Relaxed structures: P-6m2 WN(10-10) on Pmmn Ag3Sn(001)

10 cells of WN(10-10) on 3 of Ag3Sn(001), with [0001] along [010]; the film is strained by +4.3% and +0.5% in the plane and −1.4% along its normal. The learned potential PET-MAD placed the film on the substrate, for up to three pairs of terminations. DFT then relaxed up to 6 Å on each side of the interface, with the rest of the substrate held and the rest of the film rigid, and the same atoms of each slab alone.

The interface (54 Ag, 50 N, 18 Sn and 50 W atoms), relaxed in r2SCAN+rVV10:
172
Lattice="0 6.0215 0 -14.2905 0 0 0 0 40.32" pbc="T T F"
Sn -11.908 0.001 7.085
Sn -7.144 0.001 7.085
Sn -2.381 0.001 7.085
Ag -11.907 3.011 7.317
Ag -7.143 3.011 7.317
Ag -2.38 3.011 7.317
Ag -14.287 1.472 7.96
Ag -9.523 1.472 7.96
Ag -4.76 1.472 7.96
Ag -14.289 4.548 7.964
Ag -9.525 4.548 7.964
Ag -4.762 4.548 7.964
Ag -11.908 1.474 9.712
Ag -7.144 1.474 9.712
Ag -2.381 1.474 9.712
Ag -11.908 4.544 9.714
Ag -7.145 4.544 9.714
Ag -2.381 4.544 9.714
Ag -9.529 6.021 10.514
Ag -4.765 6.021 10.514
Ag -0.002 6.021 10.514
Sn -9.527 3.009 10.57
Sn -4.764 3.009 10.57
Sn 0 3.009 10.57
Sn -11.909 0 12.295
Sn -7.145 0 12.295
Sn -2.382 0 12.295
Ag -11.909 3.011 12.32
Ag -7.145 3.011 12.32
Ag -2.382 3.011 12.32
Ag -9.527 1.505 13.166
Ag -4.763 1.505 13.166
Ag 0 1.505 13.166
Ag -9.527 4.517 13.166
Ag -4.763 4.517 13.166
Ag 0 4.517 13.166
Ag -11.909 1.506 14.851
Ag -7.145 1.506 14.851
Ag -2.382 1.506 14.851
Ag -11.909 4.516 14.851
Ag -7.145 4.516 14.851
Ag -2.382 4.516 14.851
Ag -9.527 0 15.697
Ag -4.763 0 15.697
Ag 0 0 15.697
Sn -9.527 3.011 15.722
Sn -4.763 3.011 15.722
Sn 0 3.011 15.722
Ag -7.145 3.015 17.45
Ag -2.381 3.015 17.407
Sn -11.913 0.004 17.527
Sn -7.138 0.004 17.526
Sn -2.381 0.004 17.47
Ag -11.907 3.014 17.451
Ag -14.269 1.494 18.312
Ag -9.526 1.49 18.288
Ag -4.781 1.495 18.315
Ag -14.269 4.535 18.312
Ag -9.526 4.539 18.288
Ag -4.781 4.535 18.314
Ag -2.379 1.538 19.929
Ag -2.379 4.496 19.929
Ag -11.922 1.551 20.058
Ag -7.126 1.551 20.053
Ag -11.923 4.482 20.058
Ag -7.125 4.482 20.054
Ag -9.523 0.005 20.742
Ag -4.719 0.006 20.823
Ag -0.04 0.006 20.817
Sn -9.521 3.017 20.796
Sn -4.644 3.017 20.873
Sn -0.115 3.017 20.866
N -12.353 0.013 23.029
N -9.506 0.013 23.016
N -6.66 0.014 23.028
N -3.777 0.012 23.006
N -0.944 0.012 23.006
N -12.361 3.024 23.05
N -9.507 3.023 22.987
N -6.651 3.024 23.048
N -3.824 3.023 22.98
N -0.898 3.023 22.979
W -13.767 1.505 23.747
W -10.965 1.507 23.746
W -8.048 1.507 23.745
W -5.244 1.506 23.747
W -2.361 1.496 23.738
W -13.767 4.538 23.747
W -10.965 4.538 23.746
W -8.048 4.538 23.745
W -5.244 4.539 23.747
W -2.361 4.548 23.737
N -2.361 3.025 25.342
N -13.798 0.013 25.385
N -10.934 0.016 25.384
N -8.079 0.017 25.384
N -5.215 0.014 25.385
N -2.361 0.014 25.375
N -13.798 3.025 25.367
N -10.925 3.026 25.373
N -8.087 3.025 25.372
N -5.215 3.026 25.367
W -12.357 1.524 26.114
W -9.506 1.524 26.119
W -6.655 1.528 26.114
W -3.779 1.522 26.108
W -0.943 1.519 26.108
W -12.357 4.523 26.114
W -9.506 4.534 26.119
W -6.656 4.527 26.113
W -3.779 4.529 26.109
W -0.942 4.527 26.109
N -12.364 0.005 27.76
N -9.505 0.005 27.76
N -6.647 0.005 27.76
N -3.789 0.005 27.76
N -0.931 0.005 27.76
N -12.364 3.015 27.76
N -9.505 3.015 27.76
N -6.647 3.015 27.76
N -3.789 3.015 27.76
N -0.931 3.015 27.76
W -13.793 1.509 28.566
W -10.934 1.509 28.566
W -8.076 1.509 28.566
W -5.218 1.509 28.566
W -2.36 1.509 28.566
W -13.793 4.52 28.566
W -10.934 4.52 28.566
W -8.076 4.52 28.566
W -5.218 4.52 28.566
W -2.36 4.52 28.566
N -13.794 0.008 30.174
N -10.936 0.008 30.174
N -8.078 0.008 30.174
N -5.22 0.008 30.174
N -2.361 0.008 30.174
N -13.794 3.019 30.174
N -10.936 3.019 30.174
N -8.078 3.019 30.174
N -5.22 3.019 30.174
N -2.361 3.019 30.174
W -12.368 1.505 31.014
W -9.51 1.505 31.014
W -6.652 1.505 31.014
W -3.794 1.505 31.014
W -0.935 1.505 31.014
W -12.368 4.516 31.014
W -9.51 4.516 31.014
W -6.652 4.516 31.014
W -3.794 4.516 31.014
W -0.935 4.516 31.014
N -12.363 0.004 32.655
N -9.505 0.004 32.655
N -6.647 0.004 32.655
N -3.789 0.004 32.655
N -0.931 0.004 32.655
N -12.363 3.015 32.655
N -9.505 3.015 32.655
N -6.647 3.015 32.655
N -3.789 3.015 32.655
N -0.931 3.015 32.655
W -13.793 1.508 33.311
W -10.935 1.508 33.311
W -8.077 1.508 33.311
W -5.219 1.508 33.311
W -2.361 1.508 33.311
W -13.793 4.519 33.311
W -10.935 4.519 33.311
W -8.077 4.519 33.311
W -5.219 4.519 33.311
W -2.361 4.519 33.311

The strained slab of P-6m2 WN(10-10) alone (50 N and 50 W atoms), relaxed in r2SCAN+rVV10:
100
Lattice="0 6.0215 0 -14.2905 0 0 0 0 24" pbc="T T F"
N -12.365 0.027 6.85
N -9.507 0.027 6.85
N -6.649 0.027 6.85
N -3.791 0.027 6.85
N -0.933 0.027 6.85
N -12.365 3.037 6.85
N -9.507 3.038 6.85
N -6.649 3.038 6.85
N -3.791 3.038 6.85
N -0.933 3.038 6.85
W -13.796 1.532 7.541
W -10.938 1.532 7.541
W -8.08 1.532 7.541
W -5.222 1.533 7.541
W -2.364 1.532 7.541
W -13.795 4.543 7.541
W -10.936 4.543 7.541
W -8.078 4.543 7.541
W -5.22 4.543 7.541
W -2.362 4.543 7.541
N -13.795 0.03 9.186
N -10.937 0.03 9.186
N -8.078 0.03 9.186
N -5.22 0.031 9.186
N -2.362 0.03 9.186
N -13.795 3.041 9.186
N -10.937 3.041 9.186
N -8.079 3.041 9.186
N -5.22 3.041 9.186
N -2.362 3.041 9.186
W -12.365 1.537 9.924
W -9.507 1.534 9.924
W -6.649 1.536 9.924
W -3.791 1.538 9.924
W -0.932 1.532 9.924
W -12.365 4.547 9.924
W -9.507 4.545 9.924
W -6.649 4.547 9.924
W -3.791 4.549 9.924
W -0.932 4.543 9.924
N -12.365 0.024 11.572
N -9.507 0.024 11.572
N -6.649 0.024 11.572
N -3.791 0.024 11.572
N -0.932 0.024 11.572
N -12.365 3.035 11.572
N -9.507 3.035 11.572
N -6.649 3.035 11.572
N -3.791 3.035 11.572
N -0.932 3.035 11.572
W -13.794 1.528 12.378
W -10.936 1.528 12.378
W -8.078 1.528 12.378
W -5.219 1.528 12.378
W -2.361 1.528 12.378
W -13.794 4.539 12.378
W -10.936 4.539 12.378
W -8.078 4.539 12.378
W -5.219 4.539 12.378
W -2.361 4.539 12.378
N -13.795 0.028 13.987
N -10.937 0.028 13.987
N -8.079 0.028 13.987
N -5.221 0.028 13.987
N -2.363 0.028 13.987
N -13.795 3.039 13.987
N -10.937 3.039 13.987
N -8.079 3.039 13.987
N -5.221 3.039 13.987
N -2.363 3.039 13.987
W -12.369 1.524 14.826
W -9.511 1.524 14.826
W -6.653 1.524 14.826
W -3.795 1.524 14.826
W -0.937 1.524 14.826
W -12.369 4.535 14.826
W -9.511 4.535 14.826
W -6.653 4.535 14.826
W -3.795 4.535 14.826
W -0.937 4.535 14.826
N -12.365 0.024 16.468
N -9.507 0.024 16.468
N -6.648 0.024 16.468
N -3.79 0.024 16.468
N -0.932 0.024 16.468
N -12.365 3.034 16.468
N -9.507 3.034 16.468
N -6.648 3.034 16.468
N -3.79 3.034 16.468
N -0.932 3.034 16.468
W -13.794 1.527 17.123
W -10.936 1.527 17.123
W -8.078 1.527 17.123
W -5.22 1.527 17.123
W -2.362 1.527 17.123
W -13.794 4.538 17.123
W -10.936 4.538 17.123
W -8.078 4.538 17.123
W -5.22 4.538 17.123
W -2.362 4.538 17.123
